Relaxed structures from a DFT study of interstitial S at the basal ⟨a⟩ edge dislocation in Co (P63/mmc)

They can include metastable forms and reference structures, such as a clean host or a free molecule. Learned potentials proposed many of the starting structures, and made any amorphous part.

The defect in the dipole's cell (Co744S, net moment 1232.4 μB), relaxed in RPBE with the first 496 atoms held:
745
Lattice="39.1538 0 0 0.0682 24.4975 2.1788 0 0 8.7151" pbc="T T T"
Co 9.427 5.296 0.511
Co 12.111 5.293 0.528
Co 4.012 5.225 0.642
Co 6.728 5.303 0.561
Co 14.832 5.261 0.603
Co 38.115 0.956 0.746
Co 1.569 1.085 0.725
Co 17.309 1.12 0.718
Co 4.181 1.202 0.7
Co 14.694 1.227 0.691
Co 6.795 1.272 0.68
Co 9.428 1.291 0.673
Co 12.07 1.279 0.676
Co 30.311 4.782 0.713
Co 32.853 4.818 0.712
Co 22.678 4.904 0.705
Co 35.397 4.888 0.71
Co 20.113 5.01 0.694
Co 37.952 4.985 0.704
Co 1.378 5.101 0.686
Co 17.511 5.135 0.667
Co 35.516 0.841 0.763
Co 5.88 9.446 0.857
Co 10.704 9.447 0.927
Co 8.297 9.457 0.914
Co 13.114 9.45 0.887
Co 8.098 3.301 1.234
Co 10.758 3.294 1.22
Co 2.815 3.167 1.345
Co 16.056 3.208 1.316
Co 5.452 3.277 1.287
Co 13.414 3.287 1.257
Co 34.178 2.823 1.438
Co 36.756 2.914 1.421
Co 0.197 3.033 1.391
Co 18.688 3.068 1.37
Co 26.546 6.84 1.409
Co 29.05 6.818 1.407
Co 31.555 6.834 1.409
Co 24.046 6.899 1.417
Co 34.058 6.886 1.416
Co 21.556 6.989 1.432
Co 36.555 6.968 1.428
Co 39.034 7.077 1.449
Co 31.516 10.929 1.363
Co 33.972 10.98 1.388
Co 36.426 11.074 1.426
Co 36.335 15.195 1.408
Co 19.091 7.109 1.463
Co 2.326 7.209 1.496
Co 16.668 7.256 1.538
Co 19.27 11.233 1.478
Co 38.873 11.199 1.466
Co 2.159 11.333 1.507
Co 16.831 11.371 1.524
Co 38.774 15.333 1.453
Co 2.073 15.455 1.482
Co 4.541 15.55 1.504
Co 16.923 15.485 1.489
Co 7.018 15.61 1.521
Co 9.498 15.634 1.53
Co 11.977 15.621 1.527
Co 14.454 15.571 1.511
Co 4.726 7.351 1.606
Co 4.603 11.448 1.552
Co 7.053 11.51 1.598
Co 9.497 11.519 1.625
Co 11.937 11.513 1.614
Co 14.385 11.471 1.573
Co 7.105 7.394 1.748
Co 14.284 7.38 1.679
Co 9.499 7.357 1.81
Co 11.901 7.366 1.789
Co 8.084 5.301 2.708
Co 10.768 5.293 2.689
Co 13.466 5.29 2.739
Co 2.685 5.163 2.847
Co 16.184 5.202 2.819
Co 5.364 5.279 2.782
Co 24.104 8.946 2.848
Co 26.58 8.887 2.831
Co 29.059 8.865 2.824
Co 31.539 8.88 2.83
Co 34.017 8.931 2.846
Co 33.962 13.03 2.791
Co 36.408 13.135 2.837
Co 36.248 17.255 2.838
Co 36.815 0.895 2.934
Co 0.264 1.021 2.915
Co 2.875 1.147 2.892
Co 5.487 1.244 2.867
Co 16.001 1.18 2.883
Co 8.109 1.286 2.854
Co 10.75 1.288 2.852
Co 13.384 1.26 2.861
Co 31.582 4.795 2.891
Co 34.124 4.849 2.89
Co 36.673 4.933 2.886
Co 0.084 5.042 2.875
Co 21.398 4.954 2.88
Co 18.818 5.07 2.862
Co 21.639 9.041 2.872
Co 36.488 9.019 2.867
Co 38.945 9.135 2.894
Co 19.189 9.169 2.905
Co 2.234 9.27 2.934
Co 38.848 13.268 2.879
Co 2.138 13.397 2.919
Co 16.854 13.429 2.932
Co 38.682 17.392 2.898
Co 2 17.507 2.923
Co 4.494 17.596 2.936
Co 14.507 17.618 2.94
Co 6.996 17.656 2.944
Co 9.501 17.681 2.947
Co 12.005 17.668 2.946
Co 1.774 21.559 2.94
Co 4.356 21.657 2.92
Co 6.929 21.723 2.91
Co 12.077 21.736 2.91
Co 14.652 21.68 2.919
Co 9.502 21.751 2.907
Co 16.754 9.315 2.956
Co 4.665 9.403 2.997
Co 14.325 9.43 3.032
Co 4.591 13.5 2.958
Co 14.402 13.522 2.971
Co 7.047 13.562 2.987
Co 9.499 13.581 2.998
Co 11.949 13.57 2.994
Co 38.328 21.434 2.974
Co 9.501 9.449 3.107
Co 7.091 9.462 3.068
Co 11.908 9.45 3.091
Co 6.774 3.299 3.437
Co 9.428 3.297 3.399
Co 12.088 3.293 3.412
Co 1.503 3.099 3.549
Co 17.375 3.14 3.523
Co 4.133 3.23 3.496
Co 14.736 3.26 3.465
Co 32.892 2.789 3.622
Co 35.466 2.864 3.609
Co 38.051 2.971 3.586
Co 27.798 6.824 3.586
Co 30.302 6.821 3.586
Co 22.799 6.94 3.602
Co 25.295 6.865 3.591
Co 32.807 6.855 3.591
Co 35.308 6.923 3.6
Co 20.319 7.046 3.622
Co 37.798 7.02 3.615
Co 1.109 7.141 3.646
Co 32.744 10.949 3.552
Co 35.2 11.022 3.585
Co 37.65 11.134 3.625
Co 20.49 11.164 3.634
Co 37.553 15.265 3.612
Co 0.845 15.397 3.647
Co 3.142 19.59 3.646
Co 15.861 19.616 3.647
Co 5.689 19.667 3.643
Co 8.231 19.712 3.642
Co 10.772 19.718 3.642
Co 13.314 19.685 3.644
Co 36.955 23.383 3.635
Co 0.411 23.512 3.613
Co 3.012 23.633 3.595
Co 5.606 23.722 3.579
Co 13.402 23.739 3.573
Co 15.998 23.662 3.589
Co 8.2 23.768 3.565
Co 10.802 23.773 3.561
Co 17.873 7.18 3.671
Co 3.531 7.281 3.721
Co 0.939 11.266 3.665
Co 18.051 11.304 3.68
Co 3.38 11.396 3.708
Co 15.61 11.429 3.727
Co 3.305 15.506 3.672
Co 15.69 15.533 3.68
Co 5.779 15.585 3.692
Co 8.258 15.627 3.706
Co 10.738 15.632 3.709
Co 13.216 15.601 3.699
Co 37.147 19.369 3.677
Co 0.583 19.487 3.654
Co 15.473 7.331 3.782
Co 5.828 11.487 3.755
Co 8.277 11.519 3.794
Co 10.717 11.517 3.803
Co 13.16 11.499 3.775
Co 5.916 7.396 3.861
Co 13.095 7.382 3.925
Co 8.299 7.373 3.97
Co 10.701 7.354 3.988
Co 6.728 5.302 4.919
Co 9.427 5.296 4.868
Co 12.111 5.294 4.886
Co 14.694 1.227 5.049
Co 6.795 1.272 5.037
Co 9.428 1.291 5.031
Co 12.07 1.279 5.034
Co 1.378 5.101 5.043
Co 17.511 5.135 5.024
Co 4.011 5.226 4.999
Co 14.831 5.261 4.96
Co 25.342 8.911 5.017
Co 27.82 8.871 5.004
Co 30.299 8.868 5.004
Co 32.779 8.901 5.016
Co 22.87 8.989 5.038
Co 35.254 8.971 5.035
Co 35.186 13.076 4.993
Co 37.628 13.2 5.037
Co 35.516 0.841 5.121
Co 38.115 0.956 5.104
Co 1.569 1.085 5.083
Co 17.309 1.12 5.075
Co 4.181 1.202 5.058
Co 30.311 4.782 5.07
Co 32.853 4.818 5.07
Co 22.678 4.904 5.063
Co 35.397 4.888 5.068
Co 20.113 5.01 5.052
Co 37.952 4.985 5.061
Co 20.412 9.102 5.065
Co 37.719 9.074 5.058
Co 1.014 9.201 5.09
Co 17.97 9.241 5.106
Co 3.45 9.34 5.14
Co 0.915 13.334 5.078
Co 18.077 13.368 5.088
Co 3.363 13.453 5.117
Co 15.628 13.481 5.131
Co 37.459 17.326 5.054
Co 0.76 17.452 5.092
Co 3.245 17.555 5.109
Co 5.744 17.63 5.119
Co 13.257 17.647 5.123
Co 15.755 17.58 5.113
Co 8.248 17.673 5.125
Co 10.753 17.679 5.126
Co 0.477 21.499 5.134
Co 3.067 21.612 5.108
Co 15.941 21.639 5.106
Co 5.642 21.695 5.093
Co 8.215 21.742 5.087
Co 10.789 21.749 5.087
Co 13.364 21.713 5.092
Co 5.88 9.446 5.214
Co 15.539 9.382 5.171
Co 13.114 9.45 5.245
Co 5.819 13.536 5.153
Co 8.274 13.576 5.174
Co 10.724 13.579 5.176
Co 13.175 13.552 5.164
Co 37.018 21.367 5.176
Co 10.704 9.447 5.285
Co 8.297 9.457 5.272
Co 5.452 3.278 5.645
Co 8.099 3.301 5.591
Co 10.759 3.294 5.577
Co 13.414 3.287 5.615
Co 0.197 3.033 5.748
Co 18.688 3.068 5.727
Co 2.815 3.167 5.703
Co 16.056 3.208 5.674
Co 31.516 10.929 5.72
Co 33.972 10.98 5.746
Co 6.902 23.75 5.75
Co 9.5 23.775 5.739
Co 12.103 23.761 5.744
Co 34.178 2.823 5.795
Co 36.756 2.914 5.778
Co 26.546 6.84 5.767
Co 29.05 6.818 5.765
Co 31.555 6.834 5.767
Co 24.046 6.899 5.774
Co 34.058 6.886 5.774
Co 21.556 6.989 5.789
Co 36.555 6.968 5.786
Co 19.091 7.109 5.82
Co 39.034 7.077 5.806
Co 36.426 11.074 5.784
Co 19.27 11.233 5.835
Co 38.873 11.199 5.823
Co 36.335 15.195 5.766
Co 38.774 15.333 5.81
Co 2.073 15.455 5.839
Co 16.923 15.485 5.847
Co 38.447 19.429 5.842
Co 1.865 19.542 5.828
Co 4.416 19.633 5.823
Co 6.96 19.694 5.821
Co 9.501 19.72 5.82
Co 12.043 19.706 5.822
Co 14.587 19.655 5.824
Co 38.261 23.447 5.803
Co 1.712 23.575 5.783
Co 4.309 23.683 5.766
Co 14.7 23.706 5.76
Co 2.326 7.209 5.854
Co 16.668 7.256 5.895
Co 2.159 11.333 5.865
Co 4.603 11.448 5.91
Co 16.831 11.371 5.882
Co 14.385 11.471 5.93
Co 4.541 15.55 5.861
Co 7.018 15.61 5.879
Co 9.498 15.634 5.888
Co 11.977 15.621 5.884
Co 14.454 15.571 5.869
Co 4.726 7.352 5.964
Co 14.284 7.38 6.036
Co 7.053 11.51 5.956
Co 9.497 11.519 5.982
Co 11.937 11.513 5.972
Co 7.105 7.393 6.106
Co 11.901 7.366 6.147
Co 9.498 7.357 6.167
Co 10.768 5.293 7.047
Co 5.364 5.28 7.14
Co 8.084 5.301 7.065
Co 13.467 5.29 7.097
Co 33.962 13.03 7.148
Co 2.875 1.147 7.249
Co 5.487 1.244 7.225
Co 16.001 1.18 7.24
Co 8.109 1.286 7.211
Co 10.75 1.288 7.21
Co 13.385 1.26 7.218
Co 31.582 4.795 7.249
Co 34.124 4.849 7.248
Co 36.673 4.933 7.244
Co 0.084 5.042 7.233
Co 21.398 4.954 7.237
Co 18.818 5.07 7.22
Co 2.685 5.163 7.205
Co 16.184 5.202 7.176
Co 24.104 8.946 7.205
Co 26.58 8.887 7.188
Co 29.059 8.865 7.181
Co 31.539 8.88 7.188
Co 34.017 8.931 7.204
Co 21.639 9.041 7.229
Co 36.488 9.019 7.225
Co 36.408 13.135 7.194
Co 38.848 13.268 7.237
Co 36.248 17.255 7.195
Co 36.815 0.895 7.292
Co 0.264 1.021 7.273
Co 38.945 9.135 7.252
Co 19.189 9.169 7.262
Co 2.234 9.27 7.291
Co 16.754 9.314 7.314
Co 2.138 13.397 7.276
Co 16.854 13.429 7.289
Co 4.591 13.5 7.315
Co 14.402 13.522 7.328
Co 7.047 13.562 7.345
Co 38.682 17.392 7.256
Co 2 17.507 7.28
Co 4.494 17.596 7.293
Co 14.507 17.618 7.297
Co 6.996 17.656 7.302
Co 9.501 17.681 7.305
Co 12.005 17.668 7.304
Co 38.328 21.434 7.332
Co 1.774 21.558 7.298
Co 4.356 21.658 7.278
Co 6.929 21.723 7.268
Co 12.077 21.736 7.267
Co 14.652 21.68 7.276
Co 9.502 21.751 7.265
Co 4.665 9.403 7.354
Co 14.325 9.43 7.389
Co 7.091 9.461 7.426
Co 11.908 9.45 7.449
Co 9.499 13.581 7.356
Co 11.949 13.57 7.351
Co 9.501 9.449 7.464
Co 6.773 3.299 7.794
Co 9.428 3.296 7.756
Co 12.088 3.293 7.769
Co 14.736 3.26 7.823
Co 38.051 2.971 7.944
Co 1.503 3.099 7.906
Co 17.375 3.14 7.881
Co 4.133 3.23 7.853
Co 27.798 6.824 7.944
Co 30.302 6.821 7.944
Co 25.295 6.865 7.948
Co 32.807 6.855 7.948
Co 32.744 10.949 7.909
Co 35.2 11.022 7.943
Co 5.605 23.722 7.937
Co 13.402 23.739 7.93
Co 15.998 23.662 7.947
Co 8.2 23.768 7.922
Co 10.802 23.773 7.919
Co 32.892 2.789 7.979
Co 35.466 2.864 7.967
Co 22.799 6.94 7.959
Co 35.308 6.923 7.958
Co 20.319 7.046 7.98
Co 37.798 7.02 7.973
Co 1.109 7.141 8.003
Co 17.873 7.18 8.028
Co 37.65 11.134 7.982
Co 20.49 11.164 7.992
Co 0.939 11.266 8.022
Co 18.051 11.304 8.037
Co 37.553 15.265 7.969
Co 0.845 15.397 8.005
Co 3.305 15.506 8.03
Co 15.69 15.532 8.037
Co 5.779 15.585 8.049
Co 37.147 19.368 8.035
Co 0.583 19.487 8.012
Co 3.142 19.59 8.003
Co 15.861 19.616 8.005
Co 5.689 19.667 8
Co 8.231 19.712 7.999
Co 10.772 19.718 8
Co 13.314 19.685 8.001
Co 36.955 23.383 7.993
Co 0.411 23.512 7.971
Co 3.012 23.633 7.953
Co 3.531 7.281 8.078
Co 15.473 7.33 8.139
Co 3.38 11.396 8.066
Co 15.61 11.429 8.085
Co 5.828 11.487 8.112
Co 13.16 11.5 8.132
Co 8.258 15.627 8.063
Co 10.738 15.632 8.067
Co 13.216 15.601 8.056
Co 5.916 7.397 8.218
Co 8.276 11.519 8.152
Co 10.717 11.517 8.16
Co 8.298 7.372 8.327
Co 10.701 7.354 8.346
Co 13.095 7.382 8.282
Co 35.186 13.076 9.35
Co 25.342 8.911 9.374
Co 27.82 8.871 9.362
Co 30.299 8.868 9.361
Co 32.779 8.901 9.373
Co 22.87 8.989 9.395
Co 35.254 8.971 9.392
Co 20.412 9.102 9.423
Co 37.719 9.074 9.416
Co 1.014 9.201 9.448
Co 37.628 13.2 9.395
Co 0.915 13.334 9.435
Co 18.077 13.368 9.446
Co 37.459 17.326 9.411
Co 0.76 17.452 9.449
Co 5.642 21.695 9.45
Co 8.215 21.742 9.444
Co 10.789 21.749 9.444
Co 13.364 21.713 9.449
Co 17.97 9.241 9.464
Co 3.45 9.34 9.498
Co 15.539 9.382 9.529
Co 3.363 13.453 9.475
Co 5.819 13.536 9.511
Co 15.628 13.481 9.489
Co 8.274 13.576 9.531
Co 10.724 13.579 9.534
Co 13.175 13.551 9.521
Co 3.245 17.555 9.466
Co 5.744 17.63 9.477
Co 13.257 17.647 9.48
Co 15.755 17.58 9.471
Co 8.248 17.673 9.482
Co 10.753 17.679 9.484
Co 37.018 21.367 9.533
Co 0.477 21.499 9.492
Co 3.066 21.612 9.465
Co 15.941 21.639 9.463
Co 1.712 23.575 10.14
Co 4.309 23.683 10.124
Co 6.902 23.75 10.108
Co 14.7 23.706 10.117
Co 9.5 23.776 10.097
Co 12.103 23.761 10.102
Co 38.447 19.429 10.2
Co 1.865 19.542 10.185
Co 4.416 19.632 10.18
Co 6.96 19.694 10.178
Co 9.501 19.72 10.178
Co 12.043 19.706 10.179
Co 14.587 19.655 10.181
Co 38.261 23.447 10.16
Co 19.922 0.994 0.737
Co 25.229 4.822 0.707
Co 27.769 4.779 0.709
Co 25.135 0.75 0.772
Co 27.73 0.703 0.786
Co 30.334 0.724 0.789
Co 32.929 0.768 0.776
Co 22.533 0.862 0.757
Co 24.231 15.073 1.345
Co 29.03 2.739 1.442
Co 23.888 2.829 1.425
Co 26.46 2.755 1.438
Co 31.605 2.768 1.443
Co 21.299 2.94 1.403
Co 26.612 10.932 1.37
Co 29.063 10.913 1.361
Co 24.159 10.995 1.395
Co 21.709 11.097 1.435
Co 33.905 15.079 1.361
Co 21.809 15.225 1.417
Co 19.373 15.363 1.459
S 26.386 19.572 2.251
Co 29.103 17.044 2.615
Co 26.698 17.203 2.621
Co 29.063 12.968 2.746
Co 24.282 17.071 2.73
Co 31.481 17.063 2.657
Co 24.175 13.043 2.801
Co 26.625 12.973 2.759
Co 31.514 12.969 2.761
Co 21.733 13.161 2.842
Co 33.85 17.127 2.758
Co 21.896 17.286 2.842
Co 23.83 0.806 2.937
Co 34.227 0.803 2.945
Co 21.223 0.93 2.922
Co 18.613 1.062 2.905
Co 26.5 4.795 2.886
Co 29.039 4.775 2.889
Co 23.956 4.859 2.884
Co 19.296 13.3 2.887
Co 19.459 17.423 2.892
Co 16.992 17.532 2.922
Co 19.798 21.475 2.941
Co 17.219 21.594 2.926
Co 26.432 0.722 2.955
Co 29.037 0.714 2.963
Co 31.638 0.743 2.957
Co 33.111 21.209 3.04
Co 22.413 21.327 2.984
Co 35.725 21.312 3.004
Co 25.042 21.175 3.088
Co 27.841 21.165 3.127
Co 30.475 21.172 3.09
Co 27.838 10.915 3.543
Co 30.289 10.913 3.539
Co 25.46 15.044 3.489
Co 30.28 14.995 3.472
Co 32.696 15.031 3.514
Co 27.858 15.051 3.456
Co 27.745 2.743 3.621
Co 25.174 2.79 3.612
Co 30.319 2.751 3.621
Co 22.594 2.884 3.594
Co 19.996 3.005 3.566
Co 22.933 11.041 3.593
Co 25.385 10.957 3.559
Co 23.021 15.14 3.575
Co 35.122 15.132 3.566
Co 20.593 15.296 3.617
Co 20.942 19.399 3.65
Co 18.388 19.52 3.646
Co 23.824 23.263 3.635
Co 21.2 23.417 3.614
Co 18.592 23.553 3.601
Co 18.15 15.426 3.653
Co 23.524 19.225 3.689
Co 34.557 19.252 3.721
Co 26.46 23.17 3.669
Co 29.118 23.176 3.665
Co 31.754 23.217 3.668
Co 34.359 23.283 3.656
Co 31.9 19.173 3.81
Co 29.266 19.142 3.9
Co 26.566 19.114 4.286
Co 25.463 17.06 4.833
Co 27.9 17.096 4.79
Co 30.295 17.067 4.792
Co 27.848 12.969 4.925
Co 30.29 12.955 4.932
Co 32.667 17.082 4.883
Co 25.399 13.004 4.957
Co 32.739 12.992 4.957
Co 22.951 13.089 5.003
Co 20.515 13.23 5.043
Co 23.1 17.204 4.988
Co 35.043 17.188 4.986
Co 20.682 17.357 5.049
Co 27.733 0.715 5.144
Co 30.34 0.729 5.139
Co 25.13 0.763 5.127
Co 32.934 0.772 5.129
Co 22.525 0.868 5.107
Co 19.918 0.997 5.092
Co 25.228 4.822 5.064
Co 27.77 4.78 5.066
Co 18.23 17.48 5.087
Co 21.096 21.413 5.132
Co 18.506 21.539 5.109
Co 31.804 21.196 5.241
Co 23.727 21.257 5.205
Co 34.423 21.258 5.198
Co 29.153 21.184 5.293
Co 26.446 21.23 5.384
Co 26.662 15.023 5.65
Co 29.074 15.016 5.638
Co 26.611 10.93 5.727
Co 29.062 10.911 5.72
Co 31.488 15.009 5.671
Co 24.236 15.077 5.718
Co 33.91 15.075 5.721
Co 29.033 2.742 5.801
Co 23.885 2.832 5.784
Co 26.46 2.761 5.798
Co 31.606 2.77 5.8
Co 21.297 2.942 5.761
Co 24.159 10.993 5.754
Co 21.709 11.097 5.793
Co 21.807 15.22 5.774
Co 19.374 15.362 5.815
Co 22.219 19.336 5.815
Co 19.66 19.462 5.821
Co 17.12 19.57 5.824
Co 25.121 23.242 5.828
Co 27.807 23.2 5.845
Co 30.447 23.211 5.841
Co 33.061 23.251 5.84
Co 35.66 23.335 5.823
Co 22.504 23.355 5.797
Co 19.892 23.49 5.784
Co 17.292 23.614 5.773
Co 33.241 19.21 5.93
Co 35.867 19.309 5.871
Co 24.874 19.204 5.953
Co 30.589 19.171 5.993
Co 27.981 19.18 6.152
Co 26.687 17.122 6.938
Co 29.096 17.105 6.946
Co 31.472 17.073 7.008
Co 26.626 12.97 7.114
Co 29.069 12.966 7.105
Co 31.512 12.974 7.124
Co 24.302 17.134 7.103
Co 33.847 17.13 7.12
Co 26.499 4.794 7.245
Co 29.039 4.774 7.248
Co 23.956 4.858 7.243
Co 24.175 13.043 7.161
Co 21.733 13.16 7.2
Co 19.296 13.3 7.244
Co 21.895 17.288 7.196
Co 19.459 17.421 7.249
Co 26.431 0.718 7.314
Co 29.036 0.71 7.324
Co 31.639 0.75 7.314
Co 23.83 0.802 7.298
Co 34.227 0.807 7.304
Co 21.222 0.934 7.28
Co 18.613 1.063 7.263
Co 16.992 17.531 7.279
Co 22.381 21.353 7.329
Co 19.792 21.481 7.295
Co 17.218 21.595 7.282
Co 25.04 21.202 7.434
Co 30.51 21.204 7.432
Co 33.124 21.223 7.394
Co 35.728 21.315 7.359
Co 27.82 21.189 7.506
Co 27.866 15.028 7.81
Co 30.279 15.028 7.833
Co 19.995 3.006 7.926
Co 27.839 10.917 7.902
Co 30.29 10.912 7.897
Co 25.385 10.958 7.918
Co 25.46 15.035 7.851
Co 32.697 15.037 7.872
Co 35.122 15.133 7.925
Co 23.025 15.151 7.923
Co 27.744 2.739 7.979
Co 30.319 2.749 7.981
Co 25.175 2.785 7.971
Co 22.594 2.882 7.953
Co 22.933 11.039 7.95
Co 20.595 15.294 7.975
Co 18.15 15.424 8.011
Co 23.464 19.273 7.976
Co 20.922 19.402 7.996
Co 18.385 19.52 8
Co 26.453 23.204 7.999
Co 29.134 23.206 8.015
Co 31.762 23.234 8.024
Co 23.805 23.297 7.985
Co 34.361 23.289 8.013
Co 21.191 23.428 7.972
Co 18.59 23.555 7.959
Co 26.339 19.174 8.102
Co 31.92 19.187 8.135
Co 34.562 19.258 8.073
Co 29.32 19.214 8.169
Co 27.856 17.093 9.092
Co 25.49 17.05 9.187
Co 30.26 17.134 9.156
Co 32.645 17.092 9.24
Co 25.404 13.011 9.317
Co 27.842 12.975 9.283
Co 30.288 12.963 9.288
Co 32.738 12.995 9.315
Co 23.088 17.216 9.324
Co 35.037 17.191 9.342
Co 22.95 13.091 9.356
Co 20.514 13.231 9.401
Co 20.676 17.357 9.408
Co 18.226 17.479 9.443
Co 26.428 21.238 9.547
Co 23.663 21.312 9.527
Co 21.078 21.421 9.489
Co 18.501 21.541 9.466
Co 29.226 21.239 9.62
Co 31.832 21.217 9.59
Co 34.431 21.265 9.555
Co 29.07 15.019 9.986
Co 31.48 15.022 10.022
Co 26.663 15.058 10.025
Co 24.557 19.13 10.085
Co 19.887 23.493 10.145
Co 17.291 23.616 10.131
Co 22.144 19.335 10.188
Co 35.873 19.308 10.23
Co 19.638 19.464 10.181
Co 17.115 19.57 10.183
Co 25.117 23.219 10.183
Co 27.802 23.177 10.196
Co 30.465 23.222 10.212
Co 33.07 23.258 10.203
Co 35.664 23.337 10.182
Co 22.49 23.363 10.165
Co 28.314 19.102 10.296
Co 33.277 19.211 10.281
Co 30.729 19.192 10.359
